Relaxed structures from a DFT study of Cl at the asymmetric 70° grain boundary (10 -6 -4 1)/(8 -6 -2 -9) in hcp Ru

They can include metastable forms and reference structures, such as a clean host or a free molecule. Learned potentials proposed many of the starting structures, and made any amorphous part.

The guest in the perfect crystal (ClRu143), relaxed in r2SCAN:
144
Lattice="13.1043 0 0 -6.1207 12.337 0 0.8628 6.8929 12.0208" pbc="T T T"
Ru 0.632 2.231 0.107
Ru -2.431 8.401 0.111
Ru 0.495 6.012 0.222
Ru -2.565 12.181 0.223
Ru 4.818 4.311 0.445
Ru 1.749 10.48 0.452
Ru 7.735 1.92 0.56
Ru 4.679 8.089 0.561
Ru 8.997 6.386 0.78
Ru 5.934 12.555 0.779
Ru -1.183 3.992 0.879
Ru -4.24 10.162 0.889
Ru 3.144 2.297 1.103
Ru 0.074 8.466 1.109
Ru 3.006 6.07 1.224
Ru -0.052 12.237 1.222
Ru 7.318 4.371 1.444
Ru 4.261 10.543 1.452
Ru 10.248 1.979 1.553
Ru 7.192 8.148 1.557
Ru -1.59 6.431 1.797
Ru -4.664 12.619 1.789
Ru 1.316 4.05 1.887
Ru -1.732 10.226 1.898
Ru 5.651 2.353 2.114
Ru 2.589 8.525 2.118
Ru 5.518 6.134 2.226
Ru 2.454 12.3 2.226
Ru 6.773 10.593 2.446
Ru 12.747 2.01 2.521
Ru 9.833 4.43 2.452
Ru 9.705 8.205 2.56
Ru 0.917 6.512 2.782
Ru -2.136 12.67 2.782
Ru 3.853 4.123 2.885
Ru 0.781 10.284 2.896
Ru 8.179 2.413 3.119
Ru 5.104 8.585 3.116
Ru 8.025 6.191 3.227
Ru 4.972 12.37 3.238
Ru -0.788 4.516 3.425
Ru -3.813 10.651 3.446
Ru 2.202 2.084 3.527
Ru -0.891 8.272 3.564
Ru 3.434 6.574 3.786
Ru 0.367 12.736 3.782
Ru 6.353 4.175 3.897
Ru 3.293 10.342 3.895
Ru 10.631 2.469 4.109
Ru 7.612 8.644 4.12
Ru 10.527 6.26 4.237
Ru 7.471 12.377 4.199
Ru 1.793 4.629 4.418
Ru -1.307 10.719 4.452
Ru 1.62 8.332 4.567
Ru -1.424 14.491 4.561
Ru 5.937 6.63 4.786
Ru 2.872 12.793 4.787
Ru 8.858 4.242 4.901
Ru 5.806 10.401 4.897
Ru 10.125 8.706 5.123
Cl -5.589 15.105 5.135
Ru -0.072 6.31 5.234
Ru -3.129 12.473 5.232
Ru 4.27 4.616 5.456
Ru 1.203 10.777 5.458
Ru 4.128 8.394 5.568
Ru 1.071 14.559 5.57
Ru 8.445 6.691 5.791
Ru 5.36 12.831 5.796
Ru 11.331 4.317 5.931
Ru 8.316 10.454 5.895
Ru -0.471 8.767 6.125
Ru 2.461 6.391 6.238
Ru -0.602 12.541 6.231
Ru -3.453 14.916 6.168
Ru 6.775 4.671 6.459
Ru 3.726 10.854 6.455
Ru 6.638 8.449 6.569
Ru 3.594 14.616 6.56
Ru 10.957 6.757 6.799
Ru 7.898 12.875 6.818
Ru 0.782 4.388 6.939
Ru -2.275 10.525 6.9
Ru 2.039 8.831 7.128
Ru -1.015 15.001 7.131
Ru 4.968 6.435 7.238
Ru 1.903 12.604 7.24
Ru 9.282 4.736 7.464
Ru 6.224 10.903 7.46
Ru 9.151 8.515 7.573
Ru 6.055 14.683 7.612
Ru 0.365 6.817 7.796
Ru -2.691 12.974 7.795
Ru 0.232 10.588 7.902
Ru -2.819 16.757 7.913
Ru 4.547 8.881 8.13
Ru 1.496 15.053 8.127
Ru 7.476 6.496 8.238
Ru 4.413 12.663 8.245
Ru 8.728 10.977 8.446
Ru 5.674 17.123 8.456
Ru 11.662 8.569 8.566
Ru 8.587 14.734 8.575
Ru 2.881 6.87 8.796
Ru -0.182 13.037 8.798
Ru 2.741 10.648 8.904
Ru -0.312 16.817 8.908
Ru 7.059 8.944 9.13
Ru 3.998 15.116 9.138
Ru 9.986 6.557 9.243
Ru 6.922 12.723 9.252
Ru -1.857 11.017 9.467
Ru -4.914 17.19 9.469
Ru 1.069 8.635 9.574
Ru -1.991 14.8 9.574
Ru 5.39 6.929 9.791
Ru 2.326 13.098 9.797
Ru 5.251 10.704 9.909
Ru 2.198 16.872 9.902
Ru 9.573 9.006 10.132
Ru 6.513 15.178 10.142
Ru 12.5 6.614 10.239
Ru 9.44 12.784 10.243
Ru 0.652 11.084 10.462
Ru -2.407 17.258 10.473
Ru 3.577 8.694 10.58
Ru 0.52 14.86 10.575
Ru 7.897 6.993 10.799
Ru 4.838 13.16 10.801
Ru 7.767 10.768 10.904
Ru 4.702 16.939 10.915
Ru 12.078 9.068 11.132
Ru 9.026 15.232 11.131
Ru 1.907 6.673 11.242
Ru -1.153 12.845 11.244
Ru 3.161 11.142 11.464
Ru 0.107 17.309 11.465
Ru 6.093 8.752 11.573
Ru 3.028 14.919 11.581
Ru 10.412 7.045 11.792
Ru 7.352 13.219 11.804
Ru 10.273 10.828 11.909
Ru 7.215 16.999 11.914
